Relaxed surfaces of N3Ti4Ge2 (P63/mmc)

Miller indices refer to the conventional cell with roughly a = 3.0 Å, c = 28.1 Å. A slab's termination, or an adsorbate's site, needn't be the most stable one. Unless it was free, the lattice is the bulk crystal's, which may come from another functional.

A (0001) slab (4 Ge, 6 N and 8 Ti atoms), relaxed in RPBE:
18
Lattice="3.0455 0 0 -1.5227 2.6375 0 0 0 39.8974" pbc="T T F"
Ge 0 1.758 7.108
Ti 0 0 9.424
N 1.523 0.879 10.541
Ti 0 1.758 11.769
N 0 0 13.025
Ti 1.523 0.879 14.284
N 0 1.758 15.486
Ti 0 0 16.643
Ge 1.523 0.879 18.709
Ge 1.523 0.879 21.189
Ti 0 0 23.254
N 0 1.758 24.411
Ti 1.523 0.879 25.613
N 0 0 26.872
Ti 0 1.758 28.128
N 1.523 0.879 29.357
Ti 0 0 30.473
Ge 0 1.758 32.789

A (0001) slab with CO added as an adsorbate (1 C, 16 Ge, 24 N, 1 O and 32 Ti atoms), relaxed in RPBE with the first 36 atoms held:
74
Lattice="6.0909 0 0 -3.0455 5.2749 0 0 0 39.8974" pbc="T T F"
Ge 0 1.758 5.858
Ge 3.045 1.758 5.858
Ge -1.523 4.396 5.858
Ge 1.523 4.396 5.858
Ti 0 0 8.174
Ti 3.045 0 8.174
Ti -1.523 2.637 8.174
Ti 1.523 2.637 8.174
N 1.523 0.879 9.291
N 4.568 0.879 9.291
N 0 3.517 9.291
N 3.045 3.517 9.291
Ti 0 1.758 10.519
Ti 3.045 1.758 10.519
Ti -1.523 4.396 10.519
Ti 1.523 4.396 10.519
N 0 0 11.775
N 3.045 0 11.775
N -1.523 2.637 11.775
N 1.523 2.637 11.775
Ti 1.523 0.879 13.034
Ti 4.568 0.879 13.034
Ti 0 3.517 13.034
Ti 3.045 3.517 13.034
N 0 1.758 14.236
N 3.045 1.758 14.236
N -1.523 4.396 14.236
N 1.523 4.396 14.236
Ti 0 0 15.393
Ti 3.045 0 15.393
Ti -1.523 2.637 15.393
Ti 1.523 2.637 15.393
Ge 1.523 0.879 17.459
Ge 4.568 0.879 17.459
Ge 0 3.517 17.459
Ge 3.045 3.517 17.459
Ge 1.521 0.878 19.954
Ge 4.567 0.879 19.954
Ge -0.002 3.516 19.954
Ge 3.045 3.516 19.954
Ti 1.521 2.637 22.019
Ti 4.567 2.637 22.019
Ti -0.001 5.274 22.019
Ti 3.044 5.274 22.02
N -0.001 1.757 23.176
N 3.044 1.757 23.176
N -1.524 4.396 23.176
N 1.521 4.395 23.176
Ti 1.522 0.879 24.378
Ti 4.566 0.878 24.381
Ti -0.001 3.516 24.38
Ti 3.043 3.516 24.381
N 3.043 0 25.639
N 6.09 0 25.639
N 1.521 2.636 25.639
N 4.567 2.637 25.633
Ti -0.002 1.758 26.893
Ti 3.046 1.759 26.893
Ti -1.524 4.394 26.893
Ti 1.522 4.396 26.896
N 1.521 0.878 28.124
N 4.567 0.882 28.117
N -0.004 3.514 28.114
N 3.047 3.515 28.117
Ti 4.567 2.637 29.229
Ti 0.004 5.272 29.25
Ti 1.522 2.642 29.25
Ti 3.038 5.271 29.257
Ge -0.005 1.778 31.447
Ge 3.064 1.769 31.445
Ge -1.509 4.383 31.445
Ge 1.509 4.388 31.524
C 1.506 0.865 32.94
O 1.508 0.864 34.119

A (0001) slab with CO added as an adsorbate (1 C, 16 Ge, 24 N, 1 O and 32 Ti atoms), relaxed in RPBE with the first 36 atoms held:
74
Lattice="6.0909 0 0 -3.0455 5.2749 0 0 0 39.8974" pbc="T T F"
Ge 0 1.758 5.858
Ge 3.045 1.758 5.858
Ge -1.523 4.396 5.858
Ge 1.523 4.396 5.858
Ti 0 0 8.174
Ti 3.045 0 8.174
Ti -1.523 2.637 8.174
Ti 1.523 2.637 8.174
N 1.523 0.879 9.291
N 4.568 0.879 9.291
N 0 3.517 9.291
N 3.045 3.517 9.291
Ti 0 1.758 10.519
Ti 3.045 1.758 10.519
Ti -1.523 4.396 10.519
Ti 1.523 4.396 10.519
N 0 0 11.775
N 3.045 0 11.775
N -1.523 2.637 11.775
N 1.523 2.637 11.775
Ti 1.523 0.879 13.034
Ti 4.568 0.879 13.034
Ti 0 3.517 13.034
Ti 3.045 3.517 13.034
N 0 1.758 14.236
N 3.045 1.758 14.236
N -1.523 4.396 14.236
N 1.523 4.396 14.236
Ti 0 0 15.393
Ti 3.045 0 15.393
Ti -1.523 2.637 15.393
Ti 1.523 2.637 15.393
Ge 1.523 0.879 17.459
Ge 4.568 0.879 17.459
Ge 0 3.517 17.459
Ge 3.045 3.517 17.459
Ge 1.523 0.879 19.953
Ge 4.568 0.879 19.953
Ge 0 3.516 19.953
Ge 3.045 3.516 19.953
Ti 0 0 22.018
Ti 3.045 0 22.019
Ti -1.523 2.637 22.018
Ti 1.522 2.637 22.019
N 0 1.758 23.176
N 3.045 1.758 23.176
N -1.523 4.396 23.176
N 1.522 4.396 23.176
Ti 1.522 0.879 24.38
Ti 4.568 0.879 24.38
Ti 0 3.516 24.38
Ti 3.045 3.516 24.38
N 0 0 25.637
N 3.045 0 25.637
N -1.523 2.637 25.637
N 1.522 2.637 25.637
Ti 0 1.758 26.892
Ti 3.045 1.758 26.893
Ti -1.523 4.395 26.892
Ti 1.522 4.395 26.893
N 1.523 0.879 28.12
N 4.568 0.879 28.12
N 0 3.516 28.12
N 3.045 3.516 28.119
Ti 0 0 29.236
Ti 3.045 0 29.239
Ti 1.522 2.637 29.238
Ti 4.568 2.637 29.237
Ge -0.002 1.756 31.546
Ge 3.045 1.761 31.555
Ge -1.525 4.395 31.551
Ge 1.526 4.395 31.553
O 1.029 3.007 36.015
C 1.278 1.973 36.426

A (0001) slab with CO added as an adsorbate (1 C, 16 Ge, 24 N, 1 O and 32 Ti atoms), relaxed in RPBE with the first 36 atoms held:
74
Lattice="6.0909 0 0 -3.0455 5.2749 0 0 0 39.8974" pbc="T T F"
Ge 0 1.758 5.858
Ge 3.045 1.758 5.858
Ge -1.523 4.396 5.858
Ge 1.523 4.396 5.858
Ti 0 0 8.174
Ti 3.045 0 8.174
Ti -1.523 2.637 8.174
Ti 1.523 2.637 8.174
N 1.523 0.879 9.291
N 4.568 0.879 9.291
N 0 3.517 9.291
N 3.045 3.517 9.291
Ti 0 1.758 10.519
Ti 3.045 1.758 10.519
Ti -1.523 4.396 10.519
Ti 1.523 4.396 10.519
N 0 0 11.775
N 3.045 0 11.775
N -1.523 2.637 11.775
N 1.523 2.637 11.775
Ti 1.523 0.879 13.034
Ti 4.568 0.879 13.034
Ti 0 3.517 13.034
Ti 3.045 3.517 13.034
N 0 1.758 14.236
N 3.045 1.758 14.236
N -1.523 4.396 14.236
N 1.523 4.396 14.236
Ti 0 0 15.393
Ti 3.045 0 15.393
Ti -1.523 2.637 15.393
Ti 1.523 2.637 15.393
Ge 1.523 0.879 17.459
Ge 4.568 0.879 17.459
Ge 0 3.517 17.459
Ge 3.045 3.517 17.459
Ge 1.524 0.878 19.956
Ge 4.567 0.878 19.956
Ge 0 3.519 19.956
Ge 3.045 3.517 19.955
Ti 0 0.001 22.021
Ti 3.045 0 22.02
Ti -1.522 2.637 22.021
Ti 1.522 2.637 22.021
N 0 1.758 23.18
N 3.045 1.76 23.179
N -1.524 4.395 23.179
N 1.524 4.395 23.179
Ti 1.521 0.88 24.382
Ti 4.57 0.88 24.382
Ti 0 3.515 24.382
Ti 3.045 3.517 24.394
N 0 0.001 25.642
N 3.045 0 25.641
N -1.522 2.637 25.642
N 1.522 2.637 25.642
Ti 0 1.758 26.897
Ti 3.045 1.753 26.898
Ti -1.518 4.398 26.898
Ti 1.518 4.398 26.898
N 1.517 0.882 28.129
N 4.573 0.882 28.129
N 0 3.511 28.129
N 3.045 3.517 28.112
Ti 3.045 0 29.226
Ti 1.542 2.649 29.264
Ti 4.549 2.649 29.264
Ti 3.045 5.253 29.264
Ge 0 1.758 31.24
Ge 3.045 1.716 31.551
Ge -1.486 4.417 31.551
Ge 1.486 4.417 31.551
C 0 1.758 33.209
O 0 1.758 34.362

A (0001) slab (16 Ge, 24 N and 32 Ti atoms), relaxed in RPBE with the first 36 atoms held:
72
Lattice="6.0909 0 0 -3.0455 5.2749 0 0 0 39.8974" pbc="T T F"
Ge 0 1.758 5.858
Ge 3.045 1.758 5.858
Ge -1.523 4.396 5.858
Ge 1.523 4.396 5.858
Ti 0 0 8.174
Ti 3.045 0 8.174
Ti -1.523 2.637 8.174
Ti 1.523 2.637 8.174
N 1.523 0.879 9.291
N 4.568 0.879 9.291
N 0 3.517 9.291
N 3.045 3.517 9.291
Ti 0 1.758 10.519
Ti 3.045 1.758 10.519
Ti -1.523 4.396 10.519
Ti 1.523 4.396 10.519
N 0 0 11.775
N 3.045 0 11.775
N -1.523 2.637 11.775
N 1.523 2.637 11.775
Ti 1.523 0.879 13.034
Ti 4.568 0.879 13.034
Ti 0 3.517 13.034
Ti 3.045 3.517 13.034
N 0 1.758 14.236
N 3.045 1.758 14.236
N -1.523 4.396 14.236
N 1.523 4.396 14.236
Ti 0 0 15.393
Ti 3.045 0 15.393
Ti -1.523 2.637 15.393
Ti 1.523 2.637 15.393
Ge 1.523 0.879 17.459
Ge 4.568 0.879 17.459
Ge 0 3.517 17.459
Ge 3.045 3.517 17.459
Ge 1.523 0.879 19.955
Ge 4.568 0.88 19.956
Ge -0.001 3.516 19.956
Ge 3.046 3.516 19.956
Ti 0 0 22.023
Ti 3.045 0 22.023
Ti -1.523 2.637 22.024
Ti 1.523 2.637 22.023
N 0 1.758 23.182
N 3.046 1.758 23.182
N -1.523 4.396 23.182
N 1.523 4.396 23.182
Ti 1.523 0.879 24.384
Ti 4.568 0.879 24.385
Ti 0 3.517 24.385
Ti 3.045 3.517 24.385
N 0 0 25.643
N 3.046 0 25.643
N -1.523 2.637 25.643
N 1.523 2.638 25.643
Ti 0.001 1.758 26.898
Ti 3.044 1.758 26.898
Ti -1.523 4.397 26.898
Ti 1.523 4.396 26.901
N 1.523 0.879 28.13
N 4.568 0.878 28.125
N 0.001 3.517 28.125
N 3.045 3.517 28.125
Ti 0 0 29.247
Ti 3.045 0 29.247
Ti -1.523 2.637 29.237
Ti 1.523 2.637 29.247
Ge -0.019 1.769 31.555
Ge 3.065 1.769 31.555
Ge -1.523 4.374 31.555
Ge 1.523 4.396 31.566
